Relaxed structures from a DFT study of O on N's site in a stack of monoclinic HfO2(001) between TiN(111) electrodes

They can include metastable forms and reference structures, such as a clean host or a free molecule. Learned potentials proposed many of the starting structures, and made any amorphous part.

A periodic cell (Hf72N59O145Ti80, net moment 0.3 μB), relaxed in r2SCAN:
356
Lattice="15.3412 0 0 0 10.3626 0 -0.6477 1.15 25.4566" pbc="T T T"
Ti 14.098 2.777 0.006
Ti 6.421 5.373 -0.001
Ti 4.851 7.964 0.017
Ti 9.406 0.089 0.134
Ti 0.277 0.22 0.082
Ti 6.436 0.177 0.075
Ti 1.733 2.724 0.112
Ti 4.873 2.702 0.058
Ti 7.947 2.777 0.093
Ti 9.408 5.335 0.113
Ti 0.234 5.409 0.099
Ti 1.729 7.937 0.116
Ti 7.894 7.951 0.065
N 1.847 1.002 1.137
N 11.024 1.021 1.132
N 14.067 1.053 1.137
N 3.334 3.598 1.131
N 6.387 3.635 1.138
N 12.542 3.651 1.124
N 1.826 6.184 1.114
N 4.847 6.194 1.121
N 11.014 6.202 1.104
N 14.029 6.242 1.137
N 0.224 8.807 1.148
N 12.52 8.829 1.102
N 4.847 1.008 1.153
N 7.93 1.031 1.223
N 0.252 3.618 1.158
N 9.491 3.599 1.169
N 7.922 6.207 1.174
N 9.466 8.748 1.182
N 3.322 8.778 1.151
N 6.403 8.775 1.171
Ti 3.331 1.846 2.328
Ti 12.549 1.881 2.29
Ti 1.81 4.484 2.325
Ti 4.849 4.47 2.308
Ti 11.028 4.487 2.324
Ti 14.05 4.482 2.306
Ti 3.33 7.036 2.297
Ti 9.459 7.082 2.345
Ti 12.528 7.062 2.265
Ti 1.818 9.654 2.33
Ti 4.864 9.651 2.335
Ti 11.008 9.666 2.342
Ti 14.036 9.661 2.296
Ti 0.266 1.878 2.396
Ti 6.415 1.894 2.374
Ti 9.447 1.911 2.371
Ti 7.913 4.479 2.362
Ti 6.407 7.038 2.361
Ti 0.244 7.077 2.384
Ti 7.933 9.644 2.39
N 12.525 0.175 3.564
N 1.794 2.733 3.595
N 4.855 2.739 3.581
N 7.938 2.756 3.612
N 11.012 2.761 3.585
N 14.054 2.761 3.57
N 0.253 5.345 3.598
N 3.326 5.324 3.571
N 6.392 5.332 3.586
N 9.47 5.336 3.598
N 12.531 5.362 3.562
N 1.784 7.908 3.604
N 4.859 7.914 3.576
N 7.933 7.919 3.608
N 11.002 7.936 3.58
N 14.048 7.944 3.571
N 0.253 10.509 3.581
N 3.321 10.506 3.585
N 6.392 10.515 3.595
N 9.479 10.521 3.607
Ti 4.853 0.993 4.817
Ti 7.925 1.031 4.829
Ti 10.996 1.046 4.847
Ti 14.056 1.034 4.819
Ti 0.261 3.647 4.804
Ti 3.305 3.574 4.817
Ti 6.404 3.603 4.819
Ti 12.531 3.608 4.831
Ti 1.871 6.142 4.785
Ti 4.839 6.18 4.818
Ti 7.932 6.215 4.826
Ti 10.997 6.231 4.849
Ti 13.989 6.198 4.778
Ti 3.299 8.759 4.819
Ti 6.4 8.784 4.828
Ti 12.531 8.789 4.819
Ti 0.255 8.881 4.769
Ti 1.786 0.994 4.852
Ti 9.457 3.614 4.864
Ti 9.45 8.794 4.869
N 0.259 1.849 6.024
N 3.332 1.849 6.028
N 6.393 1.859 6.011
N 9.482 1.889 6.019
N 12.494 1.932 6.047
N 1.805 4.441 6.019
N 4.845 4.485 5.995
N 7.91 4.463 6.046
N 11.005 4.49 6.037
N 14.076 4.483 5.993
O 0.258 7.028 6.037
N 3.334 7.026 6.013
N 6.395 7.037 6.011
N 9.476 7.067 6.02
N 12.476 7.11 6.036
N 1.799 9.61 6.025
N 4.84 9.667 5.995
N 10.999 9.675 6.032
N 14.084 9.651 5.992
N 7.91 9.641 6.051
Ti 1.781 2.711 7.142
Ti 14.094 2.727 7.101
Ti 4.899 2.77 7.066
Ti 6.401 5.291 7.126
Ti 9.442 5.37 7.128
Ti 12.619 5.367 7.073
Ti 4.887 7.943 7.06
Ti 13.999 7.926 7.116
Ti 6.397 10.472 7.124
Ti 12.62 10.537 7.078
Ti 9.439 10.557 7.128
Ti 7.921 2.687 7.194
Ti 0.268 5.173 7.188
Ti 3.339 5.297 7.181
Ti 1.841 7.889 7.151
Ti 7.919 7.866 7.199
Ti 0.262 10.417 7.154
Ti 3.342 10.479 7.173
Ti 11.002 2.833 7.263
Ti 10.986 8.012 7.252
O 13.944 1.079 8.43
O 3.352 3.428 8.391
O 14.011 6.262 8.393
O 3.351 8.607 8.387
O 0.395 3.54 8.545
O 6.267 3.531 8.457
O 0.442 8.687 8.539
O 6.268 8.715 8.453
O 7.917 0.883 8.551
O 7.909 6.066 8.55
O 11.205 2.864 9.285
O 11.199 8.048 9.288
Hf 4.228 1.764 9.636
Hf 4.237 6.944 9.641
Hf 9.521 1.865 9.684
Hf 9.517 7.051 9.683
Hf 2.165 4.517 9.812
Hf 2.163 9.701 9.805
Hf 15.012 2.061 9.865
Hf 7.287 4.511 9.94
Hf 12.23 4.461 9.882
Hf 15.013 7.261 9.868
Hf 12.24 9.635 9.874
Hf 7.283 9.693 9.941
O 5.595 0.487 10.318
O 5.597 5.664 10.319
O 10.637 5.546 10.415
O 10.645 10.728 10.412
O 0.566 5.578 10.451
O 0.559 10.742 10.453
O 13.776 3.397 10.831
O 13.778 8.578 10.847
O 8.74 3.33 10.942
O 8.737 8.513 10.945
O 3.543 3.31 10.975
O 3.54 8.492 10.97
O 3.154 0.71 11.181
O 8.289 0.762 11.236
O 13.499 0.828 11.2
O 3.161 5.89 11.186
O 8.286 5.944 11.24
O 13.492 6.009 11.188
O 0.99 3.202 11.39
O 0.99 8.379 11.393
O 6.31 3.541 11.596
O 6.306 8.722 11.596
O 11.475 3.645 11.857
O 11.478 8.826 11.856
Hf 4.731 4.773 12.134
Hf 14.915 4.773 12.127
Hf 4.725 9.956 12.13
Hf 14.915 9.954 12.137
Hf 9.838 4.804 12.222
Hf 9.841 9.984 12.219
Hf 2.433 2.205 12.546
Hf 2.431 7.383 12.547
Hf 7.567 2.225 12.572
Hf 12.681 2.216 12.562
Hf 7.566 7.409 12.575
Hf 12.679 7.396 12.565
O 5.955 0.998 12.944
O 5.957 6.18 12.948
O 0.881 0.896 12.993
O 11.038 1.072 12.957
O 0.88 6.072 12.997
O 11.039 6.251 12.962
O 4.024 3.313 13.523
O 14.266 3.273 13.492
O 4.022 8.495 13.522
O 14.265 8.454 13.503
O 9.137 3.304 13.571
O 9.14 8.486 13.576
O 3.578 0.675 13.778
O 8.685 0.667 13.823
O 13.815 5.804 13.809
O 3.581 5.858 13.786
O 8.687 5.851 13.829
O 13.817 10.985 13.813
O 1.611 3.029 14.276
O 6.747 3 14.349
O 1.609 8.208 14.278
O 6.748 8.181 14.353
O 11.961 2.874 14.492
O 11.961 8.054 14.494
Hf 0.009 1.747 14.762
Hf 5.127 1.77 14.764
Hf 10.252 1.766 14.804
Hf 0.005 6.93 14.764
Hf 10.252 6.947 14.81
Hf 5.128 6.953 14.769
Hf 2.894 4.374 15.176
Hf 8.015 4.369 15.208
Hf 13.138 4.353 15.215
Hf 8.018 9.55 15.211
Hf 13.139 9.533 15.22
Hf 2.893 9.555 15.176
O 11.438 5.459 15.531
O 11.438 10.636 15.523
O 1.275 5.582 15.582
O 6.371 5.563 15.572
O 6.371 10.738 15.567
O 1.269 10.751 15.577
O 14.708 3.248 16.144
O 4.455 3.258 16.137
O 4.455 8.438 16.139
O 9.585 3.26 16.178
O 9.589 8.437 16.19
O 14.712 8.428 16.16
O 4.007 5.901 16.423
O 9.114 5.909 16.435
O 14.238 5.913 16.432
O 4.004 11.083 16.404
O 9.114 11.088 16.416
O 14.242 11.089 16.429
O 2.104 3.62 16.987
O 7.202 3.6 16.999
O 2.108 8.799 17
O 7.214 8.783 17.017
O 12.409 3.711 17.128
O 12.408 8.891 17.129
Hf 0.465 4.815 17.405
Hf 5.566 4.795 17.4
Hf 10.688 4.802 17.413
Hf 0.461 9.987 17.411
Hf 5.562 9.971 17.392
Hf 10.68 9.972 17.403
Hf 3.329 2.209 17.805
Hf 8.454 2.208 17.818
Hf 13.595 2.21 17.834
Hf 3.328 7.386 17.822
Hf 8.463 7.389 17.842
Hf 13.588 7.394 17.853
O 11.865 1.12 18.1
O 11.86 6.32 18.115
O 1.677 1.048 18.17
O 6.821 0.984 18.217
O 1.686 6.217 18.195
O 6.823 6.174 18.227
O -0.192 3.335 18.773
O 4.892 3.318 18.762
O 10.012 3.308 18.778
O -0.191 8.514 18.806
O 4.894 8.497 18.767
O 10.017 8.502 18.808
O 9.553 5.841 19.039
O 4.445 11.04 19.024
O 9.533 11.011 19.005
O 4.452 5.861 19.063
O 14.68 5.859 19.057
O 14.677 11.027 19.058
O 2.543 2.948 19.635
O 7.628 2.975 19.605
O 2.541 8.119 19.658
O 7.644 8.143 19.654
O 12.876 2.82 19.755
O 12.858 8.025 19.783
Hf 11.15 1.723 19.99
Hf 6.016 1.758 20.017
Hf 6.033 6.93 20.042
Hf 11.138 6.927 20.03
Hf 0.887 1.784 20.053
Hf 0.878 6.967 20.074
Hf 3.728 4.381 20.429
Hf 8.907 4.352 20.437
Hf 14.023 4.376 20.445
Hf 3.734 9.567 20.412
Hf 8.882 9.583 20.446
Hf 14.028 9.561 20.481
O 12.317 5.458 20.674
O 12.318 10.612 20.706
O 2.106 5.562 20.816
O 2.111 10.734 20.78
O 7.29 5.583 20.949
O 7.25 10.761 20.96
O 10.551 3.292 21.32
O 0.21 3.231 21.416
O 5.295 3.228 21.372
O 5.318 8.419 21.37
O 10.462 8.46 21.407
O 0.196 8.401 21.481
O 9.949 11.067 21.55
O 4.875 11.056 21.636
O 4.916 5.836 21.714
O -0.267 5.862 21.71
O 9.952 5.878 21.655
O -0.264 11.048 21.692
O 8.1 3.463 22.164
O 2.934 3.662 22.236
O 8.003 8.707 22.291
O 2.991 8.879 22.265
O 13.27 3.841 22.369
O 13.278 9.07 22.502
Hf 6.436 4.591 22.616
Hf 1.274 4.755 22.72
Hf 11.528 4.777 22.683
Hf 1.318 9.95 22.739
Hf 6.325 9.855 22.652
Hf 11.455 9.934 22.699
Hf 14.045 2.043 22.861
Hf 4.033 2.144 22.942
Hf 9.678 2.301 22.942
Hf 4.104 7.326 22.928
Hf 14.081 7.263 22.914
Hf 9.408 7.452 22.941
O 12.111 1.478 23.104
O 12.171 6.623 23.167
O 2.26 1.261 23.327
O 2.476 6.278 23.32
O 5.667 3.123 24.069
O 5.715 8.31 24.086
O -0.126 3.071 24.194
O 7.344 5.626 24.158
O 4.516 10.804 24.241
O 7.247 10.788 24.233
O 10.118 10.935 24.235
O 8.716 2.966 24.541
Ti 11.926 1.306 25.255
Ti 2.646 6.415 25.332
Ti 11.914 6.5 25.271
Ti 2.676 1.2 25.354
Ti 10.38 3.902 25.421
Ti 10.337 9.11 25.412
Ti 13.432 9.131 25.41

A periodic cell (Hf72N59O145Ti80, net moment 0.4 μB), relaxed in r2SCAN:
356
Lattice="15.3412 0 0 0 10.3626 0 -0.6477 1.15 25.4566" pbc="T T T"
Ti 4.858 7.936 0.014
Ti 6.434 0.148 0.07
Ti 9.409 0.061 0.126
Ti 0.278 0.193 0.077
Ti 1.738 2.701 0.107
Ti 4.878 2.673 0.052
Ti 7.942 2.751 0.085
Ti 9.406 5.308 0.101
Ti 0.236 5.381 0.104
Ti 1.73 7.913 0.12
Ti 7.896 7.928 0.057
N 1.849 0.971 1.136
N 4.849 0.978 1.147
N 11.024 0.992 1.126
N 14.068 1.022 1.132
N 0.251 3.585 1.145
N 3.336 3.571 1.127
N 6.392 3.606 1.13
N 12.545 3.62 1.118
N 1.831 6.155 1.108
N 4.846 6.17 1.115
N 11.015 6.175 1.093
N 14.03 6.214 1.129
N 0.225 8.78 1.142
N 3.327 8.752 1.148
N 12.52 8.803 1.096
N 7.931 1.003 1.216
N 9.487 3.571 1.161
N 7.924 6.181 1.165
N 6.402 8.748 1.166
N 9.468 8.722 1.174
Ti 3.335 1.809 2.318
Ti 12.552 1.845 2.281
Ti 4.864 4.437 2.284
Ti 1.807 4.456 2.343
Ti 11.025 4.453 2.308
Ti 14.055 4.455 2.301
Ti 3.33 7.009 2.304
Ti 12.533 7.028 2.265
Ti 9.46 7.054 2.332
Ti 1.814 9.619 2.345
Ti 4.865 9.621 2.332
Ti 11.009 9.632 2.334
Ti 14.045 9.622 2.306
Ti 0.262 1.849 2.377
Ti 6.414 1.868 2.368
Ti 9.451 1.881 2.365
Ti 7.912 4.453 2.358
Ti 6.407 7.013 2.35
Ti 0.244 7.054 2.385
Ti 7.933 9.613 2.378
N 12.515 5.323 3.545
N 1.804 2.692 3.58
N 4.862 2.707 3.571
N 7.939 2.724 3.602
N 11.006 2.725 3.571
N 14.058 2.719 3.554
N 0.257 5.309 3.586
N 3.341 5.294 3.566
N 6.393 5.305 3.578
N 9.463 5.305 3.585
N 1.786 7.875 3.597
N 4.858 7.886 3.574
N 7.933 7.892 3.602
N 10.997 7.905 3.57
N 14.041 7.903 3.554
N 0.258 10.481 3.584
N 3.324 10.468 3.584
N 6.394 10.486 3.586
N 9.479 10.492 3.598
N 12.525 10.506 3.555
Ti 14.013 6.142 4.727
Ti 1.782 0.97 4.832
Ti 4.848 0.956 4.818
Ti 7.925 0.998 4.82
Ti 11.003 1.015 4.846
Ti 14.067 0.983 4.811
Ti 3.324 3.548 4.797
Ti 0.258 3.587 4.783
Ti 6.409 3.571 4.811
Ti 12.532 3.571 4.798
Ti 1.857 6.128 4.775
Ti 4.845 6.137 4.799
Ti 7.929 6.192 4.821
Ti 10.977 6.205 4.827
Ti 3.284 8.72 4.829
Ti 0.263 8.8 4.78
Ti 6.392 8.756 4.829
Ti 12.531 8.765 4.796
Ti 9.453 3.584 4.856
Ti 9.453 8.769 4.862
N 0.274 1.8 6.02
N 3.342 1.814 6.011
N 6.399 1.831 6.006
N 9.481 1.859 6.014
N 12.495 1.892 6.033
N 1.824 4.364 5.979
N 7.912 4.437 6.035
N 14.089 4.434 5.996
N 4.855 4.458 5.984
N 10.991 4.46 5.998
N 3.338 7.009 6.018
N 6.386 7.007 6.007
N 9.473 7.041 6.013
N 12.465 7.059 6.006
N 4.847 9.639 5.991
N 7.914 9.619 6.044
N 10.998 9.644 6.02
N 14.069 9.586 6.016
N 1.81 9.572 6.061
Ti 12.567 5.303 7.036
Ti 14.031 7.806 7.033
Ti 1.817 2.64 7.143
Ti 4.904 2.748 7.054
Ti 14.073 2.68 7.056
Ti 0.354 5.115 7.127
Ti 6.409 5.262 7.117
Ti 9.436 5.343 7.119
Ti 4.893 7.923 7.058
Ti 6.409 10.449 7.122
Ti 9.447 10.533 7.126
Ti 12.6 10.506 7.069
Ti 7.928 2.666 7.194
Ti 3.339 5.273 7.15
Ti 1.762 7.81 7.237
Ti 7.923 7.849 7.19
Ti 0.243 10.382 7.158
Ti 3.371 10.45 7.164
Ti 11 2.825 7.277
Ti 10.973 7.996 7.264
O 0.196 6.834 7.941
O 13.937 1.053 8.429
O 3.371 3.435 8.395
O 3.34 8.63 8.377
O 7.926 0.875 8.542
O 0.43 3.496 8.515
O 6.267 3.512 8.46
O 7.91 6.049 8.539
O 6.256 8.698 8.467
O 13.278 6.112 8.73
O 0.634 9.016 8.695
O 11.204 2.879 9.283
O 11.156 8.076 9.283
Hf 4.247 1.792 9.644
Hf 4.253 6.982 9.646
Hf 9.527 1.89 9.685
Hf 9.483 7.066 9.685
Hf 2.147 4.517 9.812
Hf 12.245 4.543 9.836
Hf 14.712 7.172 9.799
Hf 14.959 2.084 9.861
Hf 7.278 4.511 9.944
Hf 2.143 9.702 9.868
Hf 7.286 9.703 9.942
Hf 12.226 9.651 9.872
O 5.608 0.501 10.31
O 5.584 5.665 10.305
O 0.532 5.637 10.379
O 10.619 5.57 10.392
O 10.63 10.736 10.403
O 0.625 0.544 10.547
O 13.782 3.468 10.812
O 8.74 3.35 10.944
O 13.776 8.642 10.874
O 3.54 3.339 10.965
O 3.563 8.504 10.967
O 8.737 8.531 10.954
O 3.203 0.756 11.208
O 8.283 0.781 11.238
O 13.5 0.886 11.191
O 3.151 5.918 11.173
O 8.27 5.96 11.237
O 13.501 6.06 11.291
O 1 3.287 11.404
O 1.045 8.542 11.499
O 6.302 3.556 11.598
O 6.308 8.737 11.596
O 11.489 3.7 11.855
O 11.473 8.856 11.862
Hf 4.717 4.797 12.134
Hf 14.938 4.809 12.137
Hf 4.737 9.982 12.143
Hf 14.932 10.007 12.146
Hf 9.849 4.831 12.215
Hf 9.838 10.011 12.223
Hf 2.425 2.233 12.547
Hf 2.423 7.429 12.547
Hf 7.572 2.248 12.574
Hf 12.677 2.265 12.558
Hf 7.567 7.428 12.581
Hf 12.678 7.452 12.616
O 11.034 1.113 12.946
O 5.952 6.202 12.941
O 0.892 0.937 13.043
O 5.965 1.017 12.952
O 0.882 6.12 12.986
O 11.033 6.289 12.966
O 4.021 3.33 13.517
O 14.268 3.313 13.491
O 4.024 8.521 13.524
O 14.271 8.503 13.538
O 9.14 3.333 13.569
O 9.138 8.512 13.583
O 3.584 0.698 13.796
O 8.687 0.693 13.827
O 13.815 0.664 13.82
O 3.584 5.871 13.787
O 8.683 5.876 13.83
O 13.828 5.84 13.851
O 6.748 3.022 14.348
O 1.61 3.063 14.285
O 1.631 8.21 14.319
O 6.745 8.201 14.355
O 11.964 2.902 14.496
O 11.956 8.084 14.521
Hf 0.013 1.775 14.775
Hf 5.128 1.79 14.768
Hf 10.258 1.79 14.803
Hf 0.013 6.959 14.786
Hf 5.124 6.972 14.767
Hf 10.247 6.967 14.817
Hf 2.895 4.396 15.178
Hf 8.015 4.389 15.205
Hf 13.142 4.382 15.222
Hf 2.895 9.579 15.187
Hf 8.017 9.571 15.213
Hf 13.152 9.567 15.231
O 11.435 5.479 15.536
O 11.439 10.658 15.523
O 1.271 5.594 15.586
O 6.368 5.58 15.571
O 1.268 10.772 15.597
O 6.371 10.757 15.572
O 4.455 3.277 16.136
O 4.455 8.455 16.142
O 9.584 3.278 16.179
O 14.706 3.272 16.156
O 14.715 8.448 16.18
O 9.587 8.455 16.195
O 9.115 0.743 16.416
O 14.24 0.746 16.439
O 4.006 5.92 16.426
O 9.111 5.926 16.436
O 4.008 11.102 16.414
O 14.24 5.933 16.454
O 2.106 3.635 16.995
O 7.201 3.613 16.997
O 2.115 8.824 17.021
O 7.213 8.795 17.017
O 12.408 3.729 17.138
O 12.412 8.913 17.142
Hf 0.463 4.826 17.413
Hf 5.564 4.806 17.397
Hf 10.684 4.814 17.414
Hf 0.461 10.001 17.422
Hf 5.559 9.982 17.393
Hf 10.678 9.983 17.402
Hf 3.327 2.222 17.808
Hf 8.452 2.22 17.815
Hf 13.591 2.225 17.84
Hf 3.327 7.398 17.824
Hf 8.459 7.401 17.842
Hf 13.586 7.409 17.862
O 11.862 1.135 18.1
O 11.854 6.335 18.117
O 6.823 0.992 18.219
O 1.677 1.062 18.18
O 1.684 6.23 18.2
O 6.822 6.183 18.228
O -0.193 3.343 18.782
O 4.891 3.326 18.762
O 10.01 3.315 18.78
O -0.191 8.522 18.821
O 4.893 8.504 18.77
O 10.014 8.51 18.81
O 9.549 5.848 19.041
O 4.445 11.046 19.027
O 9.529 11.017 19.005
O 4.45 5.866 19.064
O 14.68 5.865 19.068
O 14.675 11.034 19.064
O 2.543 2.953 19.642
O 7.625 2.982 19.604
O 2.543 8.118 19.668
O 7.639 8.149 19.655
O 12.877 2.819 19.767
O 12.857 8.024 19.796
Hf 11.15 1.723 19.99
Hf 6.016 1.761 20.016
Hf 6.031 6.932 20.041
Hf 11.136 6.928 20.03
Hf 0.887 1.787 20.057
Hf 0.879 6.969 20.079
Hf 3.729 4.384 20.428
Hf 8.906 4.353 20.435
Hf 14.023 4.379 20.45
Hf 3.734 9.57 20.412
Hf 8.877 9.587 20.443
Hf 14.029 9.561 20.485
O 12.31 5.451 20.672
O 12.316 10.608 20.706
O 2.105 5.56 20.821
O 2.11 10.735 20.786
O 7.288 5.584 20.951
O 7.246 10.765 20.966
O 10.548 3.288 21.32
O 0.207 3.229 21.424
O 5.293 3.227 21.371
O 5.314 8.419 21.371
O 10.452 8.455 21.408
O 0.196 8.398 21.491
O 9.949 11.061 21.547
O 4.871 11.057 21.632
O 4.914 5.834 21.712
O -0.267 5.859 21.715
O 9.949 5.875 21.657
O -0.264 11.043 21.695
O 8.1 3.46 22.163
O 2.934 3.656 22.237
O 7.993 8.707 22.29
O 2.99 8.875 22.267
O 13.27 3.841 22.382
O 13.277 9.062 22.505
Hf 6.433 4.585 22.612
Hf 1.273 4.747 22.717
Hf 11.523 4.77 22.679
Hf 1.316 9.942 22.739
Hf 6.313 9.854 22.652
Hf 11.451 9.922 22.694
Hf 14.04 2.035 22.857
Hf 4.03 2.137 22.939
Hf 9.674 2.289 22.935
Hf 4.102 7.321 22.925
Hf 14.082 7.256 22.917
Hf 9.39 7.446 22.932
O 12.106 1.467 23.101
O 12.176 6.61 23.167
O 2.26 1.252 23.336
O 2.476 6.27 23.324
O 5.669 3.103 24.062
O 7.351 5.613 24.149
O 5.718 8.288 24.083
O -0.122 3.047 24.195
O 4.526 10.775 24.224
O 7.251 10.77 24.233
O 10.119 10.914 24.227
O 8.715 2.941 24.538
Ti 11.93 1.293 25.242
Ti 2.651 6.388 25.329
Ti 11.914 6.474 25.264
Ti 2.676 1.18 25.354
Ti 10.38 3.875 25.411
Ti 13.444 3.9 25.445
Ti 5.778 6.498 25.447
Ti 10.333 9.086 25.403
Ti 13.429 9.109 25.408
